Relaxed structures from a DFT study of an adlayer of atomic Br on Si-terminated ZrSi2(021) (axes c < a < b)

They can include metastable forms and reference structures, such as a clean host or a free molecule. Learned potentials proposed many of the starting structures, and made any amorphous part.

A slab (BrSi36Zr18), relaxed in rev-vdW-DF2 with the first 30 atoms held:
55
Lattice="9.9472 0 0 -3.7619 9.2084 0 0 0 25" pbc="T T F"
Si 2.498 0.55 6
Si 4.559 3.619 6
Si 6.621 6.689 6
Si 7.399 1.712 6.352
Si -0.487 4.781 6.352
Si 1.575 7.851 6.352
Zr 9.669 0.187 7.045
Zr 1.783 3.256 7.045
Zr 3.845 6.326 7.045
Zr 4.782 1.242 7.301
Zr 6.844 4.311 7.301
Zr -1.041 7.381 7.301
Si -0.833 2.787 7.994
Si 1.229 5.856 7.994
Si 3.291 8.926 7.994
Si 2.007 0.879 8.345
Si 4.068 3.949 8.345
Si 6.13 7.018 8.345
Si 5.917 2.707 9.291
Si -1.969 5.777 9.291
Si 0.093 8.846 9.291
Si 8.756 0.8 9.642
Si 0.871 3.869 9.642
Si 2.932 6.939 9.642
Zr 3.141 2.345 10.335
Zr 5.202 5.414 10.335
Zr -2.683 8.484 10.335
Zr 6.14 0.33 10.591
Zr 8.202 3.4 10.591
Zr 0.316 6.469 10.591
Si 0.505 1.874 11.272
Si 2.564 4.959 11.268
Si 4.642 8.031 11.272
Si 5.432 3.033 11.649
Si -2.47 6.127 11.658
Si -0.421 9.178 11.658
Si 7.247 1.814 12.593
Si -0.636 4.891 12.585
Si 1.417 7.947 12.585
Si 2.227 2.893 12.991
Si 4.349 6.052 12.993
Si -3.539 9.059 13.01
Zr 4.58 1.346 13.626
Zr 6.671 4.459 13.626
Zr -1.243 7.516 13.649
Zr -0.38 2.477 13.865
Zr 1.69 5.547 13.872
Zr 3.749 8.624 13.865
Si 4.016 3.983 14.29
Si 1.83 0.978 14.555
Si 5.972 7.144 14.556
Si 7.04 1.953 14.933
Si -0.85 5.015 14.923
Si 1.223 8.099 14.923
Br 2.929 4.703 16.267

A slab (BrSi36Zr18), relaxed in rev-vdW-DF2 with the first 30 atoms held:
55
Lattice="9.9472 0 0 -3.7619 9.2084 0 0 0 25" pbc="T T F"
Si 2.498 0.55 6
Si 4.559 3.619 6
Si 6.621 6.689 6
Si 7.399 1.712 6.352
Si -0.487 4.781 6.352
Si 1.575 7.851 6.352
Zr 9.669 0.187 7.045
Zr 1.783 3.256 7.045
Zr 3.845 6.326 7.045
Zr 4.782 1.242 7.301
Zr 6.844 4.311 7.301
Zr -1.041 7.381 7.301
Si -0.833 2.787 7.994
Si 1.229 5.856 7.994
Si 3.291 8.926 7.994
Si 2.007 0.879 8.345
Si 4.068 3.949 8.345
Si 6.13 7.018 8.345
Si 5.917 2.707 9.291
Si -1.969 5.777 9.291
Si 0.093 8.846 9.291
Si 8.756 0.8 9.642
Si 0.871 3.869 9.642
Si 2.932 6.939 9.642
Zr 3.141 2.345 10.335
Zr 5.202 5.414 10.335
Zr -2.683 8.484 10.335
Zr 6.14 0.33 10.591
Zr 8.202 3.4 10.591
Zr 0.316 6.469 10.591
Si 0.516 1.88 11.272
Si 2.575 4.952 11.286
Si 4.636 8.021 11.285
Si 5.413 3.067 11.646
Si -2.492 6.108 11.646
Si -0.419 9.19 11.671
Si 7.232 1.828 12.59
Si -0.657 4.891 12.59
Si 1.395 7.972 12.675
Si 2.241 2.939 12.996
Si 4.317 6.009 12.967
Si -3.573 9.093 12.996
Zr 4.564 1.471 13.613
Zr 6.621 4.462 13.637
Zr -1.336 7.497 13.614
Zr -0.398 2.495 13.864
Zr 1.679 5.558 13.875
Zr 3.738 8.622 13.876
Si 3.885 4.052 14.478
Si 5.966 7.149 14.478
Si 1.802 1.018 14.556
Si 7.021 1.955 14.927
Si -0.853 5.04 14.927
Si 0.756 8.401 15.045
Br 2.62 7.15 16.064

A slab (Br2Si36Zr18), relaxed in rev-vdW-DF2 with the first 30 atoms held:
56
Lattice="9.9472 0 0 -3.7619 9.2084 0 0 0 25" pbc="T T F"
Si 2.498 0.55 6
Si 4.559 3.619 6
Si 6.621 6.689 6
Si 7.399 1.712 6.352
Si -0.487 4.781 6.352
Si 1.575 7.851 6.352
Zr 9.669 0.187 7.045
Zr 1.783 3.256 7.045
Zr 3.845 6.326 7.045
Zr 4.782 1.242 7.301
Zr 6.844 4.311 7.301
Zr -1.041 7.381 7.301
Si -0.833 2.787 7.994
Si 1.229 5.856 7.994
Si 3.291 8.926 7.994
Si 2.007 0.879 8.345
Si 4.068 3.949 8.345
Si 6.13 7.018 8.345
Si 5.917 2.707 9.291
Si -1.969 5.777 9.291
Si 0.093 8.846 9.291
Si 8.756 0.8 9.642
Si 0.871 3.869 9.642
Si 2.932 6.939 9.642
Zr 3.141 2.345 10.335
Zr 5.202 5.414 10.335
Zr -2.683 8.484 10.335
Zr 6.14 0.33 10.591
Zr 8.202 3.4 10.591
Zr 0.316 6.469 10.591
Si 0.496 1.883 11.261
Si 2.567 4.968 11.261
Si 4.632 8.024 11.261
Si 5.454 3.031 11.645
Si -2.458 6.105 11.649
Si -0.381 9.152 11.645
Si 7.278 1.804 12.584
Si -0.612 4.865 12.569
Si 1.444 7.927 12.584
Si 2.246 2.946 12.973
Si 4.379 6.04 12.995
Si -3.573 9.01 12.995
Zr 4.632 1.343 13.613
Zr 6.698 4.446 13.63
Zr -1.221 7.465 13.63
Zr -0.359 2.462 13.87
Zr 1.709 5.54 13.87
Zr 3.758 8.612 13.856
Si 1.975 0.885 14.304
Si 4.052 3.976 14.304
Si 5.986 7.116 14.575
Si 7.047 1.935 14.925
Si -0.825 5.008 14.908
Si 1.236 8.091 14.925
Br 0.847 1.578 16.271
Br 2.984 4.758 16.272

A slab (Br2Si36Zr18), relaxed in rev-vdW-DF2 with the first 30 atoms held:
56
Lattice="9.9472 0 0 -3.7619 9.2084 0 0 0 25" pbc="T T F"
Si 2.498 0.55 6
Si 4.559 3.619 6
Si 6.621 6.689 6
Si 7.399 1.712 6.352
Si -0.487 4.781 6.352
Si 1.575 7.851 6.352
Zr 9.669 0.187 7.045
Zr 1.783 3.256 7.045
Zr 3.845 6.326 7.045
Zr 4.782 1.242 7.301
Zr 6.844 4.311 7.301
Zr -1.041 7.381 7.301
Si -0.833 2.787 7.994
Si 1.229 5.856 7.994
Si 3.291 8.926 7.994
Si 2.007 0.879 8.345
Si 4.068 3.949 8.345
Si 6.13 7.018 8.345
Si 5.917 2.707 9.291
Si -1.969 5.777 9.291
Si 0.093 8.846 9.291
Si 8.756 0.8 9.642
Si 0.871 3.869 9.642
Si 2.932 6.939 9.642
Zr 3.141 2.345 10.335
Zr 5.202 5.414 10.335
Zr -2.683 8.484 10.335
Zr 6.14 0.33 10.591
Zr 8.202 3.4 10.591
Zr 0.316 6.469 10.591
Si 0.513 1.898 11.283
Si 2.56 4.946 11.283
Si 4.632 8.024 11.272
Si 5.409 3.006 11.622
Si -2.44 6.093 11.64
Si -0.375 9.203 11.622
Si 7.259 1.784 12.576
Si 1.455 7.953 12.576
Si -0.705 4.928 12.781
Si 2.277 2.925 12.972
Si 4.29 5.978 12.986
Si -3.55 9.115 12.986
Zr 4.583 1.376 13.625
Zr 6.54 4.364 13.567
Zr -1.205 7.643 13.568
Zr -0.361 2.484 13.907
Zr 1.687 5.534 13.907
Zr 3.759 8.611 13.886
Si 6.138 7.013 14.318
Si 1.859 0.99 14.499
Si 3.91 4.043 14.499
Si 7.06 1.974 14.908
Si 1.204 8.065 14.908
Si -1.6 5.529 15.207
Br 0.487 4.127 16.039
Br 5.033 7.756 16.272

A slab (Br3Si36Zr18), relaxed in rev-vdW-DF2 with the first 30 atoms held:
57
Lattice="9.9472 0 0 -3.7619 9.2084 0 0 0 25" pbc="T T F"
Si 2.498 0.55 6
Si 4.559 3.619 6
Si 6.621 6.689 6
Si 7.399 1.712 6.352
Si -0.487 4.781 6.352
Si 1.575 7.851 6.352
Zr 9.669 0.187 7.045
Zr 1.783 3.256 7.045
Zr 3.845 6.326 7.045
Zr 4.782 1.242 7.301
Zr 6.844 4.311 7.301
Zr -1.041 7.381 7.301
Si -0.833 2.787 7.994
Si 1.229 5.856 7.994
Si 3.291 8.926 7.994
Si 2.007 0.879 8.345
Si 4.068 3.949 8.345
Si 6.13 7.018 8.345
Si 5.917 2.707 9.291
Si -1.969 5.777 9.291
Si 0.093 8.846 9.291
Si 8.756 0.8 9.642
Si 0.871 3.869 9.642
Si 2.932 6.939 9.642
Zr 3.141 2.345 10.335
Zr 5.202 5.414 10.335
Zr -2.683 8.484 10.335
Zr 6.14 0.33 10.591
Zr 8.202 3.4 10.591
Zr 0.316 6.469 10.591
Si 0.499 1.892 11.252
Si 2.561 4.961 11.252
Si 4.622 8.031 11.252
Si 5.463 3.012 11.638
Si -2.422 6.081 11.638
Si -0.36 9.15 11.638
Si 7.3 1.778 12.572
Si -0.586 4.848 12.572
Si 1.476 7.917 12.572
Si 2.265 2.932 12.969
Si 4.327 6.001 12.969
Si -3.558 9.07 12.969
Zr 4.653 1.329 13.616
Zr 6.715 4.398 13.616
Zr -1.17 7.468 13.616
Zr -0.347 2.461 13.862
Zr 1.714 5.53 13.862
Zr 3.776 8.6 13.862
Si 2.001 0.882 14.316
Si 4.063 3.951 14.316
Si 6.125 7.021 14.316
Si 7.066 1.936 14.916
Si -0.819 5.005 14.916
Si 1.243 8.075 14.916
Br 0.889 1.629 16.273
Br 2.951 4.698 16.273
Br 5.012 7.767 16.273

A slab (Br3Si36Zr18), relaxed in rev-vdW-DF2 with the first 30 atoms held:
57
Lattice="9.9472 0 0 -3.7619 9.2084 0 0 0 25" pbc="T T F"
Si 2.498 0.55 6
Si 4.559 3.619 6
Si 6.621 6.689 6
Si 7.399 1.712 6.352
Si -0.487 4.781 6.352
Si 1.575 7.851 6.352
Zr 9.669 0.187 7.045
Zr 1.783 3.256 7.045
Zr 3.845 6.326 7.045
Zr 4.782 1.242 7.301
Zr 6.844 4.311 7.301
Zr -1.041 7.381 7.301
Si -0.833 2.787 7.994
Si 1.229 5.856 7.994
Si 3.291 8.926 7.994
Si 2.007 0.879 8.345
Si 4.068 3.949 8.345
Si 6.13 7.018 8.345
Si 5.917 2.707 9.291
Si -1.969 5.777 9.291
Si 0.093 8.846 9.291
Si 8.756 0.8 9.642
Si 0.871 3.869 9.642
Si 2.932 6.939 9.642
Zr 3.141 2.345 10.335
Zr 5.202 5.414 10.335
Zr -2.683 8.484 10.335
Zr 6.14 0.33 10.591
Zr 8.202 3.4 10.591
Zr 0.316 6.469 10.591
Si 0.498 1.887 11.253
Si 2.569 4.979 11.254
Si 4.653 8.034 11.281
Si 5.455 3.023 11.632
Si -2.447 6.123 11.65
Si -0.4 9.15 11.657
Si 7.275 1.79 12.577
Si -0.626 4.878 12.563
Si 1.421 7.938 12.593
Si 4.248 6.01 12.914
Si 2.227 2.97 12.952
Si -3.574 9.02 13.024
Zr 4.621 1.358 13.618
Zr 6.668 4.446 13.599
Zr -1.242 7.487 13.723
Zr -0.376 2.47 13.845
Zr 1.666 5.554 13.883
Zr 3.744 8.607 13.867
Si 1.977 0.968 14.307
Si 4.038 3.997 14.304
Si 5.966 7.05 14.543
Si 7.031 1.944 14.912
Si -0.861 4.976 14.898
Si 1.237 8.118 14.94
Br 0.878 1.801 16.244
Br 3.01 4.846 16.266
Br -2.332 7.589 16.387

A slab (Br4Si36Zr18), relaxed in rev-vdW-DF2 with the first 30 atoms held:
58
Lattice="9.9472 0 0 -3.7619 9.2084 0 0 0 25" pbc="T T F"
Si 2.498 0.55 6
Si 4.559 3.619 6
Si 6.621 6.689 6
Si 7.399 1.712 6.352
Si -0.487 4.781 6.352
Si 1.575 7.851 6.352
Zr 9.669 0.187 7.045
Zr 1.783 3.256 7.045
Zr 3.845 6.326 7.045
Zr 4.782 1.242 7.301
Zr 6.844 4.311 7.301
Zr -1.041 7.381 7.301
Si -0.833 2.787 7.994
Si 1.229 5.856 7.994
Si 3.291 8.926 7.994
Si 2.007 0.879 8.345
Si 4.068 3.949 8.345
Si 6.13 7.018 8.345
Si 5.917 2.707 9.291
Si -1.969 5.777 9.291
Si 0.093 8.846 9.291
Si 8.756 0.8 9.642
Si 0.871 3.869 9.642
Si 2.932 6.939 9.642
Zr 3.141 2.345 10.335
Zr 5.202 5.414 10.335
Zr -2.683 8.484 10.335
Zr 6.14 0.33 10.591
Zr 8.202 3.4 10.591
Zr 0.316 6.469 10.591
Si 0.504 1.892 11.249
Si 2.564 4.962 11.24
Si 4.618 8.025 11.258
Si 5.472 3.001 11.64
Si -2.416 6.094 11.65
Si -0.368 9.136 11.649
Si 7.309 1.765 12.584
Si -0.584 4.851 12.56
Si 1.482 7.903 12.557
Si 2.272 2.94 12.958
Si 4.339 6.002 12.979
Si -3.556 9.065 12.984
Zr 4.659 1.322 13.604
Zr 6.731 4.389 13.623
Zr -1.17 7.469 13.68
Zr 1.73 5.53 13.841
Zr -0.34 2.454 13.853
Zr 3.767 8.596 13.904
Si 2.019 0.917 14.309
Si 4.076 3.945 14.312
Si 6.123 7.006 14.335
Si 7.058 1.955 14.928
Si -0.786 4.975 14.898
Si 1.274 8.015 14.958
Br 0.883 1.651 16.253
Br 2.964 4.69 16.262
Br 5.048 7.778 16.292
Br -0.474 7.922 16.659

A slab (Br4Si36Zr18), relaxed in rev-vdW-DF2 with the first 30 atoms held:
58
Lattice="9.9472 0 0 -3.7619 9.2084 0 0 0 25" pbc="T T F"
Si 2.498 0.55 6
Si 4.559 3.619 6
Si 6.621 6.689 6
Si 7.399 1.712 6.352
Si -0.487 4.781 6.352
Si 1.575 7.851 6.352
Zr 9.669 0.187 7.045
Zr 1.783 3.256 7.045
Zr 3.845 6.326 7.045
Zr 4.782 1.242 7.301
Zr 6.844 4.311 7.301
Zr -1.041 7.381 7.301
Si -0.833 2.787 7.994
Si 1.229 5.856 7.994
Si 3.291 8.926 7.994
Si 2.007 0.879 8.345
Si 4.068 3.949 8.345
Si 6.13 7.018 8.345
Si 5.917 2.707 9.291
Si -1.969 5.777 9.291
Si 0.093 8.846 9.291
Si 8.756 0.8 9.642
Si 0.871 3.869 9.642
Si 2.932 6.939 9.642
Zr 3.141 2.345 10.335
Zr 5.202 5.414 10.335
Zr -2.683 8.484 10.335
Zr 6.14 0.33 10.591
Zr 8.202 3.4 10.591
Zr 0.316 6.469 10.591
Si 0.503 1.892 11.249
Si 2.564 4.962 11.24
Si 4.618 8.025 11.258
Si 5.472 3.001 11.64
Si -0.368 9.136 11.649
Si -2.417 6.094 11.65
Si 7.308 1.764 12.584
Si -0.586 4.851 12.561
Si 1.482 7.903 12.556
Si 2.271 2.939 12.958
Si 4.339 6.001 12.98
Si -3.556 9.065 12.984
Zr 4.658 1.323 13.604
Zr 6.731 4.389 13.623
Zr -1.17 7.469 13.68
Zr 1.73 5.53 13.84
Zr -0.341 2.454 13.853
Zr 3.767 8.597 13.906
Si 2.018 0.917 14.309
Si 4.075 3.945 14.313
Si 6.123 7.006 14.336
Si 7.057 1.956 14.929
Si -0.786 4.976 14.899
Si 1.273 8.015 14.957
Br 0.883 1.651 16.254
Br 2.963 4.689 16.262
Br 5.046 7.777 16.293
Br -0.466 7.924 16.667

A slab (Br4Si36Zr18), relaxed in rev-vdW-DF2 with the first 30 atoms held:
58
Lattice="9.9472 0 0 -3.7619 9.2084 0 0 0 25" pbc="T T F"
Si 2.498 0.55 6
Si 4.559 3.619 6
Si 6.621 6.689 6
Si 7.399 1.712 6.352
Si -0.487 4.781 6.352
Si 1.575 7.851 6.352
Zr 9.669 0.187 7.045
Zr 1.783 3.256 7.045
Zr 3.845 6.326 7.045
Zr 4.782 1.242 7.301
Zr 6.844 4.311 7.301
Zr -1.041 7.381 7.301
Si -0.833 2.787 7.994
Si 1.229 5.856 7.994
Si 3.291 8.926 7.994
Si 2.007 0.879 8.345
Si 4.068 3.949 8.345
Si 6.13 7.018 8.345
Si 5.917 2.707 9.291
Si -1.969 5.777 9.291
Si 0.093 8.846 9.291
Si 8.756 0.8 9.642
Si 0.871 3.869 9.642
Si 2.932 6.939 9.642
Zr 3.141 2.345 10.335
Zr 5.202 5.414 10.335
Zr -2.683 8.484 10.335
Zr 6.14 0.33 10.591
Zr 8.202 3.4 10.591
Zr 0.316 6.469 10.591
Si 2.563 4.965 11.249
Si 4.62 8.028 11.249
Si 0.502 1.89 11.258
Si 5.468 3.005 11.642
Si -2.413 6.08 11.642
Si -0.356 9.148 11.646
Si 7.308 1.771 12.577
Si -0.575 4.844 12.578
Si 1.484 7.912 12.555
Si 2.271 2.927 12.98
Si 4.335 5.997 12.975
Si -3.551 9.069 12.98
Zr 4.659 1.327 13.609
Zr 6.728 4.39 13.622
Zr -1.166 7.463 13.609
Zr -0.34 2.456 13.88
Zr 1.724 5.548 13.871
Zr 3.763 8.583 13.869
Si 2.021 0.869 14.331
Si 4.073 3.949 14.322
Si 6.13 7.014 14.322
Si 7.063 1.925 14.921
Si -0.813 5.012 14.922
Si 1.307 8.032 15.009
Br 0.897 1.624 16.273
Br 2.963 4.688 16.272
Br 5.025 7.761 16.271
Br 0.611 8.506 17.172

A slab (Br5Si36Zr18), relaxed in rev-vdW-DF2 with the first 30 atoms held:
59
Lattice="9.9472 0 0 -3.7619 9.2084 0 0 0 25" pbc="T T F"
Si 2.498 0.55 6
Si 4.559 3.619 6
Si 6.621 6.689 6
Si 7.399 1.712 6.352
Si -0.487 4.781 6.352
Si 1.575 7.851 6.352
Zr 9.669 0.187 7.045
Zr 1.783 3.256 7.045
Zr 3.845 6.326 7.045
Zr 4.782 1.242 7.301
Zr 6.844 4.311 7.301
Zr -1.041 7.381 7.301
Si -0.833 2.787 7.994
Si 1.229 5.856 7.994
Si 3.291 8.926 7.994
Si 2.007 0.879 8.345
Si 4.068 3.949 8.345
Si 6.13 7.018 8.345
Si 5.917 2.707 9.291
Si -1.969 5.777 9.291
Si 0.093 8.846 9.291
Si 8.756 0.8 9.642
Si 0.871 3.869 9.642
Si 2.932 6.939 9.642
Zr 3.141 2.345 10.335
Zr 5.202 5.414 10.335
Zr -2.683 8.484 10.335
Zr 6.14 0.33 10.591
Zr 8.202 3.4 10.591
Zr 0.316 6.469 10.591
Si 2.566 4.959 11.237
Si 4.627 8.027 11.237
Si 0.497 1.894 11.258
Si 5.467 2.996 11.652
Si -2.406 6.084 11.652
Si -0.365 9.154 11.662
Si 1.474 7.918 12.55
Si 7.318 1.755 12.563
Si -0.557 4.84 12.563
Si 4.33 6 12.94
Si 2.273 2.926 12.986
Si -3.549 9.067 12.986
Zr 6.736 4.384 13.599
Zr 4.66 1.317 13.679
Zr -1.157 7.466 13.679
Zr 1.731 5.514 13.833
Zr 3.797 8.59 13.833
Zr -0.359 2.468 13.959
Si 2.006 0.88 14.33
Si 4.09 3.982 14.298
Si 6.107 6.986 14.298
Si 1.308 8.03 14.883
Si 7.096 1.859 14.959
Si -0.738 5.006 14.959
Br 2.959 4.714 16.244
Br 5.003 7.756 16.244
Br 0.937 1.598 16.308
Br 5.335 1.786 16.638
Br -1.335 6.664 16.638

A slab (Br5Si36Zr18), relaxed in rev-vdW-DF2 with the first 30 atoms held:
59
Lattice="9.9472 0 0 -3.7619 9.2084 0 0 0 25" pbc="T T F"
Si 2.498 0.55 6
Si 4.559 3.619 6
Si 6.621 6.689 6
Si 7.399 1.712 6.352
Si -0.487 4.781 6.352
Si 1.575 7.851 6.352
Zr 9.669 0.187 7.045
Zr 1.783 3.256 7.045
Zr 3.845 6.326 7.045
Zr 4.782 1.242 7.301
Zr 6.844 4.311 7.301
Zr -1.041 7.381 7.301
Si -0.833 2.787 7.994
Si 1.229 5.856 7.994
Si 3.291 8.926 7.994
Si 2.007 0.879 8.345
Si 4.068 3.949 8.345
Si 6.13 7.018 8.345
Si 5.917 2.707 9.291
Si -1.969 5.777 9.291
Si 0.093 8.846 9.291
Si 8.756 0.8 9.642
Si 0.871 3.869 9.642
Si 2.932 6.939 9.642
Zr 3.141 2.345 10.335
Zr 5.202 5.414 10.335
Zr -2.683 8.484 10.335
Zr 6.14 0.33 10.591
Zr 8.202 3.4 10.591
Zr 0.316 6.469 10.591
Si 2.569 4.963 11.239
Si 4.622 8.026 11.245
Si 0.496 1.887 11.251
Si 5.465 2.988 11.652
Si -2.414 6.085 11.652
Si -0.357 9.148 11.659
Si 7.316 1.745 12.56
Si -0.573 4.841 12.565
Si 1.48 7.903 12.558
Si 2.28 2.943 12.971
Si 4.345 6.005 12.963
Si -3.546 9.065 12.988
Zr 6.743 4.388 13.606
Zr 4.665 1.324 13.672
Zr -1.159 7.463 13.68
Zr 1.739 5.531 13.832
Zr -0.351 2.452 13.904
Zr 3.79 8.589 13.877
Si 2.01 0.913 14.307
Si 4.094 3.981 14.309
Si 6.134 6.999 14.323
Si -0.786 4.99 14.9
Si 7.118 1.872 14.957
Si 1.293 8.007 14.952
Br 2.954 4.724 16.245
Br 0.929 1.655 16.273
Br 5.064 7.765 16.28
Br -0.538 7.862 16.613
Br 5.415 1.867 16.661

A slab (Br5Si36Zr18), relaxed in rev-vdW-DF2 with the first 30 atoms held:
59
Lattice="9.9472 0 0 -3.7619 9.2084 0 0 0 25" pbc="T T F"
Si 2.498 0.55 6
Si 4.559 3.619 6
Si 6.621 6.689 6
Si 7.399 1.712 6.352
Si -0.487 4.781 6.352
Si 1.575 7.851 6.352
Zr 9.669 0.187 7.045
Zr 1.783 3.256 7.045
Zr 3.845 6.326 7.045
Zr 4.782 1.242 7.301
Zr 6.844 4.311 7.301
Zr -1.041 7.381 7.301
Si -0.833 2.787 7.994
Si 1.229 5.856 7.994
Si 3.291 8.926 7.994
Si 2.007 0.879 8.345
Si 4.068 3.949 8.345
Si 6.13 7.018 8.345
Si 5.917 2.707 9.291
Si -1.969 5.777 9.291
Si 0.093 8.846 9.291
Si 8.756 0.8 9.642
Si 0.871 3.869 9.642
Si 2.932 6.939 9.642
Zr 3.141 2.345 10.335
Zr 5.202 5.414 10.335
Zr -2.683 8.484 10.335
Zr 6.14 0.33 10.591
Zr 8.202 3.4 10.591
Zr 0.316 6.469 10.591
Si 2.566 4.959 11.236
Si 4.627 8.027 11.236
Si 0.496 1.894 11.258
Si 5.467 2.996 11.652
Si -2.406 6.084 11.652
Si -0.365 9.154 11.662
Si 1.475 7.918 12.55
Si 7.319 1.754 12.563
Si -0.556 4.839 12.563
Si 4.331 6 12.941
Si 2.274 2.926 12.987
Si -3.548 9.067 12.987
Zr 6.736 4.385 13.599
Zr 4.66 1.318 13.679
Zr -1.157 7.466 13.678
Zr 1.732 5.514 13.834
Zr 3.798 8.59 13.833
Zr -0.359 2.467 13.961
Si 2.007 0.88 14.331
Si 4.09 3.982 14.299
Si 6.108 6.986 14.299
Si 1.307 8.031 14.884
Si 7.096 1.858 14.958
Si -0.737 5.006 14.958
Br 2.96 4.714 16.245
Br 5.004 7.757 16.244
Br 0.939 1.6 16.31
Br 5.343 1.789 16.642
Br -1.336 6.657 16.642

A slab (Br6Si36Zr18), relaxed in rev-vdW-DF2 with the first 30 atoms held:
60
Lattice="9.9472 0 0 -3.7619 9.2084 0 0 0 25" pbc="T T F"
Si 2.498 0.55 6
Si 4.559 3.619 6
Si 6.621 6.689 6
Si 7.399 1.712 6.352
Si -0.487 4.781 6.352
Si 1.575 7.851 6.352
Zr 9.669 0.187 7.045
Zr 1.783 3.256 7.045
Zr 3.845 6.326 7.045
Zr 4.782 1.242 7.301
Zr 6.844 4.311 7.301
Zr -1.041 7.381 7.301
Si -0.833 2.787 7.994
Si 1.229 5.856 7.994
Si 3.291 8.926 7.994
Si 2.007 0.879 8.345
Si 4.068 3.949 8.345
Si 6.13 7.018 8.345
Si 5.917 2.707 9.291
Si -1.969 5.777 9.291
Si 0.093 8.846 9.291
Si 8.756 0.8 9.642
Si 0.871 3.869 9.642
Si 2.932 6.939 9.642
Zr 3.141 2.345 10.335
Zr 5.202 5.414 10.335
Zr -2.683 8.484 10.335
Zr 6.14 0.33 10.591
Zr 8.202 3.4 10.591
Zr 0.316 6.469 10.591
Si 0.501 1.891 11.242
Si 2.563 4.96 11.242
Si 4.625 8.03 11.242
Si 5.477 3.01 11.662
Si -2.409 6.08 11.662
Si -0.347 9.149 11.662
Si 7.329 1.773 12.561
Si -0.557 4.843 12.561
Si 1.504 7.913 12.561
Si 2.271 2.908 12.974
Si 4.333 5.978 12.974
Si -3.553 9.047 12.974
Zr 4.67 1.304 13.671
Zr 6.732 4.374 13.671
Zr -1.154 7.443 13.671
Zr -0.331 2.445 13.866
Zr 1.73 5.514 13.866
Zr 3.792 8.584 13.866
Si 1.991 0.856 14.3
Si 4.053 3.925 14.301
Si 6.115 6.995 14.301
Si 7.156 1.902 14.947
Si -0.73 4.971 14.949
Si 1.332 8.041 14.949
Br 0.88 1.563 16.256
Br 2.941 4.633 16.257
Br 5.004 7.702 16.256
Br 4.508 0.571 16.584
Br 6.572 3.639 16.584
Br -1.315 6.71 16.584

A slab (Br6Si36Zr18), relaxed in rev-vdW-DF2 with the first 30 atoms held:
60
Lattice="9.9472 0 0 -3.7619 9.2084 0 0 0 25" pbc="T T F"
Si 2.498 0.55 6
Si 4.559 3.619 6
Si 6.621 6.689 6
Si 7.399 1.712 6.352
Si -0.487 4.781 6.352
Si 1.575 7.851 6.352
Zr 9.669 0.187 7.045
Zr 1.783 3.256 7.045
Zr 3.845 6.326 7.045
Zr 4.782 1.242 7.301
Zr 6.844 4.311 7.301
Zr -1.041 7.381 7.301
Si -0.833 2.787 7.994
Si 1.229 5.856 7.994
Si 3.291 8.926 7.994
Si 2.007 0.879 8.345
Si 4.068 3.949 8.345
Si 6.13 7.018 8.345
Si 5.917 2.707 9.291
Si -1.969 5.777 9.291
Si 0.093 8.846 9.291
Si 8.756 0.8 9.642
Si 0.871 3.869 9.642
Si 2.932 6.939 9.642
Zr 3.141 2.345 10.335
Zr 5.202 5.414 10.335
Zr -2.683 8.484 10.335
Zr 6.14 0.33 10.591
Zr 8.202 3.4 10.591
Zr 0.316 6.469 10.591
Si 0.502 1.891 11.242
Si 2.564 4.96 11.242
Si 4.626 8.029 11.242
Si 5.476 3.01 11.662
Si -2.409 6.079 11.662
Si -0.348 9.149 11.663
Si 7.329 1.774 12.56
Si -0.556 4.844 12.56
Si 1.506 7.913 12.56
Si 2.272 2.909 12.973
Si 4.334 5.978 12.973
Si -3.551 9.047 12.973
Zr 4.67 1.304 13.669
Zr 6.732 4.373 13.67
Zr -1.153 7.442 13.67
Zr -0.329 2.444 13.867
Zr 1.733 5.514 13.867
Zr 3.794 8.583 13.867
Si 1.994 0.856 14.3
Si 4.056 3.925 14.3
Si 6.117 6.995 14.3
Si 7.157 1.899 14.947
Si -0.728 4.968 14.947
Si 1.334 8.038 14.947
Br 0.886 1.565 16.257
Br 2.948 4.633 16.257
Br 5.009 7.704 16.257
Br 4.508 0.563 16.585
Br 6.572 3.631 16.586
Br -1.314 6.7 16.586

A slab (Br6Si36Zr18), relaxed in rev-vdW-DF2 with the first 30 atoms held:
60
Lattice="9.9472 0 0 -3.7619 9.2084 0 0 0 25" pbc="T T F"
Si 2.498 0.55 6
Si 4.559 3.619 6
Si 6.621 6.689 6
Si 7.399 1.712 6.352
Si -0.487 4.781 6.352
Si 1.575 7.851 6.352
Zr 9.669 0.187 7.045
Zr 1.783 3.256 7.045
Zr 3.845 6.326 7.045
Zr 4.782 1.242 7.301
Zr 6.844 4.311 7.301
Zr -1.041 7.381 7.301
Si -0.833 2.787 7.994
Si 1.229 5.856 7.994
Si 3.291 8.926 7.994
Si 2.007 0.879 8.345
Si 4.068 3.949 8.345
Si 6.13 7.018 8.345
Si 5.917 2.707 9.291
Si -1.969 5.777 9.291
Si 0.093 8.846 9.291
Si 8.756 0.8 9.642
Si 0.871 3.869 9.642
Si 2.932 6.939 9.642
Zr 3.141 2.345 10.335
Zr 5.202 5.414 10.335
Zr -2.683 8.484 10.335
Zr 6.14 0.33 10.591
Zr 8.202 3.4 10.591
Zr 0.316 6.469 10.591
Si 0.501 1.891 11.241
Si 2.564 4.961 11.241
Si 4.625 8.03 11.241
Si 5.476 3.01 11.662
Si -2.41 6.08 11.662
Si -0.348 9.149 11.662
Si 7.329 1.775 12.56
Si -0.558 4.845 12.561
Si 1.505 7.914 12.561
Si 2.271 2.909 12.973
Si 4.332 5.979 12.973
Si -3.553 9.049 12.973
Zr 4.668 1.304 13.671
Zr 6.731 4.376 13.67
Zr -1.155 7.444 13.671
Zr -0.33 2.446 13.867
Zr 1.731 5.515 13.866
Zr 3.792 8.584 13.867
Si 1.992 0.858 14.301
Si 4.054 3.927 14.299
Si 6.115 6.997 14.3
Si 7.155 1.901 14.947
Si -0.729 4.971 14.948
Si 1.333 8.039 14.948
Br 0.884 1.567 16.257
Br 2.947 4.637 16.256
Br 5.008 7.707 16.256
Br 4.511 0.568 16.587
Br 6.573 3.641 16.584
Br -1.314 6.71 16.585
